Relaxed structures: I-42d CuAlSe2(103) on Cm ScAl3N4(010) [wurtzite (11-20)]

2 cells of CuAlSe2(103) on 2 of ScAl3N4(010), with [010] along [001]; the film is strained by +1.0% and +0.3% in the plane and −0.4% along its normal. The learned potential PET-MAD placed the film on the substrate, for up to three pairs of terminations. DFT then relaxed up to 6 Å on each side of the interface, with the rest of the substrate held and the rest of the film rigid, and the same atoms of each slab alone.

The interface (104 Al, 32 Cu, 96 N, 24 Sc and 64 Se atoms), relaxed in r2SCAN+rVV10:
320
Lattice="5.592 0 0 0.0007 20.2223 0 0 0 56" pbc="T T F"
Sc 2.716 4.989 6.502
Sc 2.717 15.1 6.502
N 4.553 9.406 6.583
N 4.553 19.517 6.583
N 4.642 4.471 6.786
N 4.642 14.582 6.786
N 2.857 1.934 6.868
N 2.779 6.927 6.863
N 2.858 12.045 6.868
N 2.779 17.038 6.863
Al 3.014 0.13 6.952
Al 4.407 7.66 6.987
Al 3.014 10.241 6.952
Al 4.408 17.771 6.987
Al 4.484 2.709 7.08
Al 4.484 12.82 7.08
N 1.727 4.414 8.197
Sc 0.026 10.06 8.178
N 1.728 14.525 8.197
Sc 0.026 20.172 8.178
Al 1.829 2.548 8.323
Al 5.574 5.096 8.275
N 0.002 7.06 8.331
Al 1.869 7.601 8.319
N 2.005 9.515 8.316
Al 1.83 12.659 8.323
Al 5.574 15.207 8.275
N 0.002 17.171 8.331
Al 1.869 17.712 8.319
N 2.005 19.626 8.316
N 0.006 2.033 8.374
N 0.006 12.145 8.374
Al 2.841 0.035 9.923
N 2.82 2.008 9.927
N 4.776 4.523 9.92
Sc 2.772 5.04 9.855
N 2.784 7.117 9.942
Al 4.636 7.603 9.948
N 4.581 9.48 9.855
Al 2.841 10.146 9.923
N 2.82 12.119 9.927
N 4.776 14.634 9.92
Sc 2.773 15.152 9.855
N 2.784 17.228 9.942
Al 4.636 17.714 9.948
N 4.581 19.592 9.855
Al 4.686 2.615 9.964
Al 4.686 12.726 9.964
Sc 0.001 -0.002 11.509
N 0.002 2.079 11.509
Al 1.863 2.544 11.509
N 1.758 4.414 11.509
Al 0.037 5.108 11.509
N 0.039 7.068 11.509
Al 1.907 7.681 11.509
N 1.998 9.583 11.509
Sc 0.002 10.11 11.509
N 0.003 12.19 11.509
Al 1.863 12.656 11.509
N 1.758 14.525 11.509
Al 0.037 15.219 11.509
N 0.04 17.179 11.509
Al 1.907 17.792 11.509
N 1.998 19.694 11.509
Al 2.833 0.052 13.109
N 2.835 2.012 13.109
Al 4.702 2.625 13.109
N 4.794 4.527 13.109
Sc 2.797 5.054 13.109
N 2.799 7.134 13.109
Al 4.659 7.6 13.109
N 4.554 9.47 13.109
Al 2.833 10.163 13.109
N 2.835 12.123 13.109
Al 4.703 12.736 13.109
N 4.794 14.639 13.109
Sc 2.798 15.165 13.109
N 2.799 17.245 13.109
Al 4.659 17.711 13.109
N 4.555 19.581 13.109
Sc 0.001 -0.002 14.71
N 0.002 2.079 14.71
Al 1.863 2.544 14.71
N 1.758 4.414 14.71
Al 0.037 5.108 14.71
N 0.039 7.068 14.71
Al 1.907 7.681 14.71
N 1.998 9.583 14.71
Sc 0.002 10.11 14.71
N 0.003 12.19 14.71
Al 1.863 12.656 14.71
N 1.758 14.525 14.71
Al 0.037 15.219 14.71
N 0.04 17.179 14.71
Al 1.907 17.792 14.71
N 1.998 19.694 14.71
Al 2.833 0.052 16.311
N 2.835 2.012 16.311
Al 4.702 2.625 16.311
N 4.794 4.527 16.311
Sc 2.797 5.054 16.311
N 2.799 7.134 16.311
Al 4.659 7.6 16.311
N 4.554 9.47 16.311
Al 2.833 10.163 16.311
N 2.835 12.123 16.311
Al 4.703 12.736 16.311
N 4.794 14.639 16.311
Sc 2.798 15.165 16.311
N 2.799 17.245 16.311
Al 4.659 17.711 16.311
N 4.555 19.581 16.311
Sc 0.001 -0.002 17.912
N 0.002 2.079 17.912
Al 1.863 2.544 17.912
N 1.758 4.414 17.912
Al 0.037 5.108 17.912
N 0.039 7.068 17.912
Al 1.907 7.681 17.912
N 1.998 9.583 17.912
Sc 0.002 10.11 17.912
N 0.003 12.19 17.912
Al 1.863 12.656 17.912
N 1.758 14.525 17.912
Al 0.037 15.219 17.912
N 0.04 17.179 17.912
Al 1.907 17.792 17.912
N 1.998 19.694 17.912
N 2.836 17.195 19.45
Al 2.834 0.055 19.499
N 2.783 2.029 19.511
Al 4.647 2.625 19.47
N 4.727 4.528 19.47
N 2.79 7.131 19.502
Al 4.65 7.617 19.5
Al 2.839 10.144 19.546
N 2.849 12.116 19.499
Al 4.714 12.718 19.478
N 4.804 14.62 19.521
Al 4.673 17.715 19.476
N 4.572 19.598 19.543
Sc 2.737 5.049 19.578
N 4.587 9.499 19.581
Sc 2.808 15.125 19.557
N 0.05 12.174 21.002
N 0.093 17.12 20.989
Al 1.935 17.751 20.999
N 1.973 19.648 21.035
N 5.484 2.076 21.055
Al 1.732 2.57 21.058
Al 5.498 5.099 21.088
N 0.007 7.053 21.058
Al 1.883 7.637 21.101
Al 1.9 12.618 21.078
Al 0.082 15.174 21.116
Sc 5.583 0.002 21.199
N 1.643 4.444 21.211
N 1.998 9.556 21.202
Sc 0 10.112 21.267
N 1.838 14.497 21.263
Al 2.774 0.041 22.64
N 2.638 1.978 22.638
Al 4.482 2.534 22.641
N 4.491 4.454 22.609
Al 4.788 12.651 22.624
N 2.928 17.154 22.556
Al 4.752 17.651 22.573
N 2.817 7.076 22.657
Al 4.661 7.545 22.674
N 2.962 12.037 22.659
N 4.837 14.546 22.748
N 4.471 19.479 22.728
Al 2.855 10.082 22.825
N 4.567 9.386 22.915
Sc 2.858 15.142 22.911
Sc 2.524 4.987 22.957
N 0.291 11.738 23.794
N 0.321 17.104 23.918
Al 1.876 17.944 23.858
N 5.285 1.645 24.038
Al 1.385 2.22 24.039
N 0.188 6.893 24.022
Al 1.814 12.581 23.997
Al 5.345 5.149 24.081
N 1.797 19.722 24.102
Al 1.872 7.555 24.204
Al 0.13 15.316 24.235
N 1.155 4.032 24.445
Sc 5.379 19.96 24.458
Sc 5.549 10.004 24.584
N 1.723 14.317 24.596
N 2.091 9.406 24.674
Se 3.139 5.904 25.718
Al 2.703 14.266 26.145
Se 4.26 15.964 26.052
Al 1.531 4.218 26.191
Se 3.942 12.111 26.219
Al 2.775 9.979 26.332
Se 2.359 1.938 26.533
Se 4.727 8.621 27.045
Se 1.871 18.415 27.297
Cu 0.397 16.5 27.675
Al 1.132 0.369 27.808
Se 5.244 4.516 27.869
Cu 3.827 6.554 27.901
Cu 0.03 12.338 28.095
Se 1.507 14.415 28.168
Cu 3.686 2.802 28.39
Se 1.753 10.651 28.503
Se 4.609 0.531 28.774
Al 0.41 8.8 29.05
Al 3.316 18.664 29.172
Se 1.984 6.924 29.449
Se 4.63 16.789 29.633
Al 3.209 14.821 29.807
Al 0.696 4.962 29.925
Se 2.043 2.965 30.203
Se 4.626 12.948 30.267
Cu 0.607 1.006 30.499
Cu 3.175 11.015 30.461
Se 4.694 9.164 31.018
Se 1.922 19.257 31.036
Cu 3.368 7.192 31.389
Cu 0.573 17.303 31.389
Se 4.743 5.232 31.764
Se 1.947 15.344 31.764
Al 3.355 3.305 32.146
Al 0.559 13.416 32.146
Se 4.732 1.371 32.535
Se 1.937 11.482 32.535
Al 0.558 9.546 32.912
Al 3.354 19.658 32.912
Se 1.946 7.619 33.297
Se 4.743 17.73 33.297
Cu 0.565 5.664 33.677
Cu 3.361 15.775 33.677
Se 1.961 3.724 34.055
Se 4.757 13.835 34.055
Cu 0.572 1.783 34.441
Cu 3.368 11.894 34.441
Se 4.743 9.935 34.816
Se 1.947 20.046 34.816
Al 3.355 8.007 35.198
Al 0.559 18.118 35.198
Se 4.733 6.074 35.587
Se 1.937 16.185 35.587
Al 3.354 4.138 35.965
Al 0.558 14.249 35.965
Se 4.742 2.21 36.349
Se 1.947 12.321 36.349
Cu 3.36 0.256 36.73
Cu 0.565 10.367 36.73
Se 1.961 8.426 37.107
Se 4.757 18.537 37.107
Cu 0.572 6.485 37.493
Cu 3.369 16.596 37.493
Se 1.947 4.526 37.869
Se 4.743 14.637 37.869
Al 0.559 2.598 38.251
Al 3.355 12.709 38.251
Se 1.937 0.665 38.639
Se 4.733 10.776 38.639
Al 3.354 8.84 39.017
Al 0.558 18.951 39.017
Se 4.742 6.912 39.401
Se 1.947 17.023 39.401
Cu 3.361 4.958 39.782
Cu 0.565 15.069 39.782
Se 4.757 3.017 40.159
Se 1.961 13.128 40.159
Cu 3.368 1.076 40.546
Cu 0.572 11.188 40.546
Se 1.947 9.228 40.921
Se 4.743 19.339 40.921
Al 0.559 7.3 41.303
Al 3.355 17.411 41.303
Se 1.937 5.367 41.692
Se 4.733 15.478 41.692
Al 0.558 3.431 42.069
Al 3.354 13.542 42.069
Se 1.946 1.503 42.453
Se 4.743 11.614 42.453
Cu 3.361 9.66 42.834
Cu 0.565 19.771 42.834
Se 4.757 7.719 43.211
Se 1.961 17.83 43.211
Cu 3.368 5.779 43.598
Cu 0.573 15.89 43.598
Se 4.743 3.819 43.973
Se 1.947 13.93 43.973
Al 3.355 1.891 44.355
Al 0.559 12.002 44.355
Se 1.945 10.083 44.748
Se 4.741 20.194 44.748
Al 0.523 8.158 45.147
Al 3.32 18.269 45.147
Se 1.956 6.249 45.488
Se 4.753 16.36 45.488
Cu 0.616 4.281 45.906
Cu 3.413 14.392 45.906
Se 1.961 2.272 46.279
Se 4.757 12.384 46.279
Cu 0.235 0.458 46.857
Cu 3.032 10.569 46.857
Se 4.702 8.612 47.017
Se 1.906 18.723 47.017
Al 3.267 6.681 47.486
Al 0.471 16.792 47.486
Al 3.866 2.375 47.7
Se 4.628 4.633 47.721
Al 1.071 12.486 47.7
Se 1.833 14.744 47.721
Cu 1.046 8.805 48.408
Cu 3.842 18.916 48.408
Cu 0.76 5.694 48.721
Cu 3.556 15.806 48.721
Se 4.839 0.79 48.989
Se 2.043 10.901 48.989
Se 2.269 7.11 49.552
Se 5.065 17.221 49.552

The strained slab of I-42d CuAlSe2(103) alone (32 Al, 32 Cu and 64 Se atoms), relaxed in r2SCAN+rVV10:
128
Lattice="5.592 0 0 0.0007 20.2223 0 0 0 38.4" pbc="T T F"
Se 2.053 5.869 7.059
Se 4.852 15.98 7.058
Se 1.926 2.021 7.973
Se 4.721 12.134 7.976
Al 1.121 4.261 8.294
Al 3.919 14.375 8.294
Se 4.668 8.302 8.961
Se 1.874 18.412 8.959
Al 0.957 0.312 9.247
Cu 2.984 6.192 9.165
Cu 0.187 16.31 9.164
Al 3.753 10.425 9.25
Se 4.765 4.424 9.696
Se 1.97 14.538 9.695
Cu 3.206 2.524 9.961
Cu 0.411 12.639 9.961
Se 4.589 0.563 10.51
Se 1.791 10.676 10.511
Al 0.518 8.6 10.818
Al 3.314 18.711 10.817
Se 1.949 6.729 11.27
Se 4.745 16.841 11.27
Al 0.51 4.827 11.627
Al 3.307 14.939 11.626
Se 1.931 2.911 12.009
Se 4.726 13.023 12.01
Cu 0.543 0.932 12.32
Cu 3.339 11.043 12.32
Se 4.761 9.123 12.765
Se 1.966 19.234 12.765
Cu 3.364 7.199 13.16
Cu 0.568 17.31 13.16
Se 4.739 5.239 13.536
Se 1.943 15.351 13.536
Al 3.35 3.312 13.918
Al 0.555 13.423 13.918
Se 4.728 1.378 14.306
Se 1.933 11.489 14.306
Al 0.554 9.553 14.684
Al 3.35 19.665 14.684
Se 1.942 7.626 15.068
Se 4.738 17.737 15.068
Cu 0.56 5.671 15.449
Cu 3.356 15.783 15.449
Se 1.956 3.731 15.826
Se 4.753 13.842 15.826
Cu 0.568 1.79 16.212
Cu 3.364 11.901 16.212
Se 4.739 9.942 16.588
Se 1.943 20.053 16.588
Al 3.35 8.014 16.97
Al 0.555 18.125 16.97
Se 4.728 6.081 17.358
Se 1.933 16.192 17.358
Al 3.349 4.145 17.736
Al 0.554 14.256 17.736
Se 4.738 2.217 18.12
Se 1.942 12.328 18.12
Cu 3.356 0.263 18.501
Cu 0.56 10.374 18.501
Se 1.957 8.433 18.878
Se 4.753 18.544 18.878
Cu 0.568 6.492 19.265
Cu 3.364 16.603 19.265
Se 1.943 4.533 19.64
Se 4.739 14.644 19.64
Al 0.554 2.605 20.022
Al 3.351 12.716 20.022
Se 1.932 0.672 20.411
Se 4.728 10.783 20.411
Al 3.35 8.847 20.788
Al 0.554 18.958 20.788
Se 4.738 6.919 21.172
Se 1.942 17.03 21.172
Cu 3.356 4.965 21.553
Cu 0.56 15.076 21.553
Se 4.752 3.024 21.93
Se 1.957 13.135 21.93
Cu 3.364 1.083 22.317
Cu 0.568 11.194 22.317
Se 1.943 9.235 22.692
Se 4.739 19.346 22.692
Al 0.554 7.307 23.074
Al 3.351 17.418 23.074
Se 1.932 5.374 23.463
Se 4.729 15.485 23.463
Al 0.553 3.438 23.84
Al 3.35 13.549 23.84
Se 1.942 1.51 24.224
Se 4.738 11.621 24.224
Cu 3.356 9.667 24.605
Cu 0.561 19.778 24.605
Se 4.753 7.726 24.983
Se 1.957 17.837 24.983
Cu 3.364 5.786 25.369
Cu 0.568 15.897 25.369
Se 4.739 3.826 25.744
Se 1.943 13.937 25.744
Al 3.35 1.898 26.126
Al 0.555 12.009 26.126
Se 1.94 10.09 26.519
Se 4.737 20.201 26.519
Al 0.519 8.165 26.919
Al 3.316 18.276 26.919
Se 1.952 6.256 27.259
Se 4.748 16.367 27.259
Cu 0.612 4.288 27.677
Cu 3.408 14.399 27.677
Se 1.956 2.279 28.05
Se 4.753 12.391 28.05
Cu 0.231 0.465 28.628
Cu 3.027 10.576 28.628
Se 4.698 8.619 28.788
Se 1.902 18.73 28.788
Al 3.262 6.688 29.258
Al 0.467 16.799 29.258
Al 3.862 2.382 29.471
Se 4.624 4.64 29.492
Al 1.066 12.493 29.471
Se 1.828 14.751 29.492
Cu 1.042 8.812 30.18
Cu 3.838 18.923 30.18
Cu 0.755 5.702 30.492
Cu 3.552 15.813 30.492
Se 4.834 0.797 30.76
Se 2.039 10.908 30.76
Se 2.264 7.117 31.324
Se 5.061 17.229 31.324

The interface (104 Al, 32 Cu, 96 N, 24 Sc and 64 Se atoms), relaxed in r2SCAN+rVV10:
320
Lattice="5.592 0 0 0.0007 20.2223 0 0 0 57.6" pbc="T T F"
Sc 2.716 4.989 7.256
N 4.553 9.406 7.337
Sc 2.717 15.1 7.256
N 4.553 19.517 7.337
N 4.642 4.471 7.54
N 4.642 14.582 7.54
N 2.857 1.934 7.622
N 2.779 6.927 7.617
N 2.858 12.045 7.622
N 2.779 17.038 7.617
Al 3.014 0.13 7.707
Al 4.407 7.66 7.741
Al 3.014 10.241 7.707
Al 4.408 17.771 7.741
Al 4.484 2.709 7.834
Al 4.484 12.82 7.834
Sc 0.026 10.06 8.932
Sc 0.026 20.172 8.932
N 1.727 4.414 8.951
Al 5.574 5.096 9.03
N 1.728 14.525 8.951
Al 5.574 15.207 9.03
N 0.006 2.033 9.128
Al 1.829 2.548 9.077
N 0.002 7.06 9.085
Al 1.869 7.601 9.073
N 2.005 9.515 9.07
N 0.006 12.145 9.128
Al 1.83 12.659 9.077
N 0.002 17.171 9.085
Al 1.869 17.712 9.073
N 2.005 19.626 9.07
Sc 2.772 5.04 10.609
N 4.581 9.48 10.609
Sc 2.773 15.152 10.609
N 4.581 19.592 10.609
Al 2.841 0.035 10.677
N 2.82 2.008 10.681
Al 4.686 2.615 10.718
N 4.776 4.523 10.674
N 2.784 7.117 10.696
Al 4.636 7.603 10.702
Al 2.841 10.146 10.677
N 2.82 12.119 10.681
Al 4.686 12.726 10.718
N 4.776 14.634 10.674
N 2.784 17.228 10.696
Al 4.636 17.714 10.702
Sc 0.001 -0.002 12.263
N 0.002 2.079 12.263
Al 1.863 2.544 12.263
N 1.758 4.414 12.263
Al 0.037 5.108 12.263
N 0.039 7.068 12.263
Al 1.907 7.681 12.263
N 1.998 9.583 12.263
Sc 0.002 10.11 12.263
N 0.003 12.19 12.263
Al 1.863 12.656 12.263
N 1.758 14.525 12.263
Al 0.037 15.219 12.263
N 0.04 17.179 12.263
Al 1.907 17.792 12.263
N 1.998 19.694 12.263
Al 2.833 0.052 13.863
N 2.835 2.012 13.863
Al 4.702 2.625 13.863
N 4.794 4.527 13.863
Sc 2.797 5.054 13.863
N 2.799 7.134 13.863
Al 4.659 7.6 13.863
N 4.554 9.47 13.863
Al 2.833 10.163 13.863
N 2.835 12.123 13.863
Al 4.703 12.736 13.863
N 4.794 14.639 13.863
Sc 2.798 15.165 13.863
N 2.799 17.245 13.863
Al 4.659 17.711 13.863
N 4.555 19.581 13.863
Sc 0.001 -0.002 15.464
N 0.002 2.079 15.464
Al 1.863 2.544 15.464
N 1.758 4.414 15.464
Al 0.037 5.108 15.464
N 0.039 7.068 15.464
Al 1.907 7.681 15.464
N 1.998 9.583 15.464
Sc 0.002 10.11 15.464
N 0.003 12.19 15.464
Al 1.863 12.656 15.464
N 1.758 14.525 15.464
Al 0.037 15.219 15.464
N 0.04 17.179 15.464
Al 1.907 17.792 15.464
N 1.998 19.694 15.464
Al 2.833 0.052 17.065
N 2.835 2.012 17.065
Al 4.702 2.625 17.065
N 4.794 4.527 17.065
Sc 2.797 5.054 17.065
N 2.799 7.134 17.065
Al 4.659 7.6 17.065
N 4.554 9.47 17.065
Al 2.833 10.163 17.065
N 2.835 12.123 17.065
Al 4.703 12.736 17.065
N 4.794 14.639 17.065
Sc 2.798 15.165 17.065
N 2.799 17.245 17.065
Al 4.659 17.711 17.065
N 4.555 19.581 17.065
Sc 0.001 -0.002 18.666
N 0.002 2.079 18.666
Al 1.863 2.544 18.666
N 1.758 4.414 18.666
Al 0.037 5.108 18.666
N 0.039 7.068 18.666
Al 1.907 7.681 18.666
N 1.998 9.583 18.666
Sc 0.002 10.11 18.666
N 0.003 12.19 18.666
Al 1.863 12.656 18.666
N 1.758 14.525 18.666
Al 0.037 15.219 18.666
N 0.04 17.179 18.666
Al 1.907 17.792 18.666
N 1.998 19.694 18.666
Al 4.68 2.618 20.219
N 2.826 7.096 20.22
Al 4.667 7.619 20.245
N 2.785 17.198 20.234
Al 4.629 17.721 20.237
Al 2.825 0.059 20.253
N 2.814 2.039 20.253
N 4.787 4.532 20.259
Sc 2.786 5.021 20.315
N 4.593 9.501 20.324
Al 2.849 10.172 20.254
N 2.826 12.139 20.282
Al 4.71 12.702 20.294
N 4.788 14.605 20.274
Sc 2.783 15.123 20.311
N 4.553 19.598 20.283
N 5.556 2.044 21.753
Al 1.791 2.541 21.827
Al 0.034 5.118 21.845
N 0.061 7.086 21.821
Al 1.946 7.65 21.792
N 2.009 9.553 21.793
N 5.565 17.177 21.806
Al 1.843 17.76 21.792
N 1.956 19.657 21.787
N 5.589 12.119 21.929
Al 1.839 12.653 21.877
Al 5.585 15.227 21.872
Sc 5.564 20.193 21.948
N 1.764 4.43 22.002
Sc 0.007 10.019 22.034
N 1.732 14.53 21.964
Al 4.586 2.518 23.311
Al 2.762 0.016 23.392
N 2.748 1.96 23.372
N 4.75 4.421 23.398
N 2.874 7.023 23.353
Al 4.682 7.535 23.435
Al 2.739 10.136 23.439
N 2.711 17.214 23.399
Al 4.539 17.742 23.406
N 2.826 12.094 23.473
Al 4.679 12.687 23.515
N 4.703 14.568 23.468
Sc 2.723 15.159 23.627
N 4.48 19.595 23.564
Sc 2.813 4.964 23.672
N 4.438 9.416 23.66
N 0.271 6.723 24.736
Al 1.827 7.75 24.722
N 1.555 9.541 24.7
N 5.46 1.946 24.756
Al 0.234 4.859 24.827
N 5.548 17.126 24.789
Al 1.618 17.891 24.798
Al 1.637 2.227 24.884
Al 0.01 15.352 24.896
N 1.758 19.749 24.862
Al 1.799 12.577 24.971
N 0.004 12.149 25.192
N 1.558 14.403 25.23
Sc 5.365 0.062 25.329
N 1.842 4.068 25.415
Sc 5.372 10.021 25.357
Cu 5.35 6.511 26.59
Cu 2.601 15.131 26.583
Cu 2.715 19.735 26.641
Se 3.332 7.642 26.679
Al 5.204 12.935 26.891
Se 3.208 11.613 26.972
Se 1.96 17.401 27.148
Al 2.021 3.687 27.243
Se 1.403 1.433 27.424
Cu 4.078 9.597 27.848
Se 4.441 15.096 27.845
Se 0.713 5.373 28.331
Al 5.523 17.284 28.265
Al 2.086 7.274 28.606
Se 4.175 19.347 28.588
Se 0.738 9.273 28.715
Cu 5.233 1.25 29.112
Cu 2.372 11.037 29.139
Se 3.682 3.098 29.239
Se 0.952 12.942 29.221
Cu 2.44 14.844 29.648
Cu 4.848 4.858 30.194
Se 3.712 6.962 30.302
Se 1.133 16.873 30.319
Al 2.506 18.885 30.458
Al 5.073 8.871 30.715
Se 1.087 0.585 30.977
Se 3.764 10.811 31.024
Al 2.444 2.554 31.247
Al 5.253 12.72 31.262
Se 0.994 4.464 31.73
Se 3.791 14.575 31.73
Cu 2.376 6.418 32.11
Cu 5.172 16.53 32.11
Se 0.98 8.359 32.488
Se 3.776 18.471 32.488
Cu 5.164 0.189 32.874
Cu 2.368 10.3 32.874
Se 3.789 2.148 33.249
Se 0.994 12.259 33.249
Al 5.178 4.076 33.632
Al 2.382 14.187 33.632
Se 3.8 6.009 34.02
Se 1.004 16.12 34.02
Al 5.179 7.945 34.398
Al 2.383 18.056 34.398
Se 3.79 9.873 34.782
Se 0.995 19.984 34.782
Cu 2.376 1.716 35.163
Cu 5.172 11.827 35.163
Se 0.98 3.657 35.54
Se 3.776 13.768 35.54
Cu 2.368 5.598 35.926
Cu 5.165 15.709 35.926
Se 0.994 7.557 36.302
Se 3.79 17.668 36.302
Al 2.382 9.485 36.684
Al 5.178 19.596 36.684
Se 3.8 1.307 37.072
Se 1.004 11.418 37.072
Al 5.179 3.243 37.45
Al 2.383 13.354 37.45
Se 3.79 5.171 37.834
Se 0.995 15.282 37.834
Cu 5.172 7.125 38.215
Cu 2.376 17.236 38.215
Se 3.776 9.066 38.592
Se 0.98 19.177 38.592
Cu 2.368 0.895 38.979
Cu 5.165 11.007 38.979
Se 0.993 2.855 39.354
Se 3.79 12.966 39.354
Al 2.382 4.783 39.736
Al 5.178 14.894 39.736
Se 1.004 6.716 40.125
Se 3.8 16.827 40.125
Al 2.383 8.652 40.502
Al 5.179 18.763 40.502
Se 3.79 0.469 40.886
Se 0.994 10.58 40.886
Cu 5.172 2.423 41.267
Cu 2.376 12.534 41.267
Se 3.776 4.364 41.644
Se 0.98 14.475 41.644
Cu 5.164 6.304 42.031
Cu 2.369 16.415 42.031
Se 3.79 8.264 42.406
Se 0.994 18.375 42.406
Al 2.382 0.08 42.788
Al 5.178 10.192 42.788
Se 1.004 2.014 43.177
Se 3.8 12.125 43.177
Al 2.383 3.95 43.554
Al 5.179 14.061 43.554
Se 0.994 5.877 43.938
Se 3.791 15.989 43.938
Cu 2.376 7.832 44.319
Cu 5.172 17.943 44.319
Se 0.98 9.773 44.697
Se 3.776 19.884 44.697
Cu 5.169 1.576 45.18
Cu 2.373 11.687 45.18
Se 3.806 3.566 45.457
Se 1.01 13.678 45.457
Al 5.223 5.479 45.842
Al 2.427 15.59 45.842
Se 3.79 7.38 46.212
Se 0.994 17.491 46.212
Al 5.217 9.261 46.649
Al 2.421 19.372 46.649
Se 1.151 1.219 46.962
Se 3.947 11.33 46.962
Cu 2.559 3.183 47.506
Cu 5.355 13.294 47.506
Se 0.969 5.06 47.765
Se 3.766 15.171 47.765
Al 4.792 0.947 48.228
Al 1.997 11.058 48.228
Cu 2.757 6.798 48.311
Cu 5.553 16.909 48.311
Se 1.061 8.949 48.498
Se 3.857 19.06 48.498
Al 4.633 4.882 49.194
Al 1.837 14.993 49.194
Se 3.808 2.651 49.5
Se 1.012 12.762 49.5
Se 3.711 6.514 50.403
Se 0.915 16.625 50.403

The strained slab of I-42d CuAlSe2(103) alone (32 Al, 32 Cu and 64 Se atoms), relaxed in r2SCAN+rVV10:
128
Lattice="5.592 0 0 0.0007 20.2223 0 0 0 38.4" pbc="T T F"
Se 3.466 7.767 7.068
Se 0.669 17.878 7.067
Se 0.872 1.445 7.631
Se 3.668 11.557 7.631
Cu 4.96 6.328 7.896
Cu 2.165 16.44 7.896
Cu 4.678 9.464 8.208
Cu 1.883 19.574 8.208
Al 1.838 3.018 8.948
Se 1.115 5.293 8.874
Al 4.634 13.13 8.948
Se 3.911 15.404 8.874
Al 2.477 7.337 9.136
Al 5.274 17.448 9.136
Se 1.029 9.256 9.595
Se 3.825 19.367 9.595
Cu 5.5 1.097 9.772
Cu 2.705 11.208 9.772
Se 3.766 2.931 10.337
Se 0.971 13.042 10.337
Cu 5.14 4.948 10.694
Cu 2.344 15.059 10.694
Se 3.778 6.898 11.136
Se 0.982 17.009 11.136
Al 5.205 8.813 11.471
Al 2.409 18.924 11.471
Se 0.988 0.629 11.886
Se 3.784 10.74 11.886
Al 2.39 2.546 12.28
Al 5.187 12.657 12.28
Se 0.984 4.472 12.649
Se 3.781 14.583 12.649
Cu 2.366 6.426 13.03
Cu 5.162 16.537 13.03
Se 0.97 8.367 13.407
Se 3.766 18.478 13.407
Cu 5.154 0.196 13.794
Cu 2.358 10.307 13.794
Se 3.779 2.156 14.169
Se 0.984 12.267 14.169
Al 5.168 4.084 14.551
Al 2.372 14.195 14.551
Se 3.79 6.017 14.94
Se 0.994 16.128 14.94
Al 5.169 7.953 15.317
Al 2.373 18.064 15.317
Se 3.78 9.881 15.701
Se 0.985 19.992 15.701
Cu 2.366 1.724 16.082
Cu 5.162 11.835 16.082
Se 0.97 3.665 16.46
Se 3.766 13.776 16.46
Cu 2.358 5.605 16.846
Cu 5.155 15.716 16.846
Se 0.984 7.565 17.221
Se 3.78 17.676 17.221
Al 2.372 9.492 17.603
Al 5.168 19.604 17.603
Se 3.79 1.315 17.992
Se 0.994 11.426 17.992
Al 5.169 3.251 18.369
Al 2.373 13.362 18.369
Se 3.78 5.178 18.754
Se 0.985 15.29 18.754
Cu 5.162 7.133 19.134
Cu 2.366 17.244 19.134
Se 3.766 9.074 19.512
Se 0.97 19.185 19.512
Cu 2.358 0.903 19.898
Cu 5.155 11.014 19.898
Se 0.984 2.862 20.273
Se 3.78 12.974 20.273
Al 2.372 4.79 20.655
Al 5.168 14.901 20.655
Se 0.994 6.723 21.044
Se 3.79 16.835 21.044
Al 2.373 8.659 21.422
Al 5.169 18.771 21.422
Se 3.78 0.476 21.806
Se 0.984 10.587 21.806
Cu 5.162 2.43 22.187
Cu 2.366 12.542 22.187
Se 3.766 4.371 22.564
Se 0.97 14.483 22.564
Cu 5.154 6.312 22.95
Cu 2.359 16.423 22.95
Se 3.78 8.271 23.326
Se 0.984 18.382 23.326
Al 2.372 0.088 23.708
Al 5.168 10.199 23.708
Se 0.994 2.021 24.096
Se 3.79 12.132 24.096
Al 2.373 3.957 24.474
Al 5.169 14.068 24.474
Se 0.984 5.885 24.858
Se 3.781 15.996 24.858
Cu 2.366 7.839 25.239
Cu 5.162 17.951 25.239
Se 0.97 9.78 25.616
Se 3.766 19.891 25.616
Cu 5.159 1.583 26.1
Cu 2.364 11.694 26.1
Se 3.796 3.574 26.376
Se 1 13.685 26.376
Al 5.213 5.487 26.761
Al 2.417 15.598 26.761
Se 3.78 7.388 27.132
Se 0.984 17.499 27.132
Al 5.207 9.269 27.568
Al 2.411 19.38 27.568
Se 1.141 1.226 27.881
Se 3.937 11.338 27.881
Cu 2.549 3.191 28.426
Cu 5.345 13.302 28.426
Se 0.96 5.068 28.685
Se 3.756 15.179 28.685
Al 4.782 0.955 29.148
Al 1.987 11.066 29.148
Cu 2.747 6.805 29.23
Cu 5.543 16.916 29.23
Se 1.051 8.957 29.418
Se 3.847 19.068 29.418
Al 4.623 4.89 30.113
Al 1.827 15.001 30.113
Se 3.798 2.658 30.42
Se 1.003 12.77 30.42
Se 3.701 6.522 31.323
Se 0.905 16.633 31.323
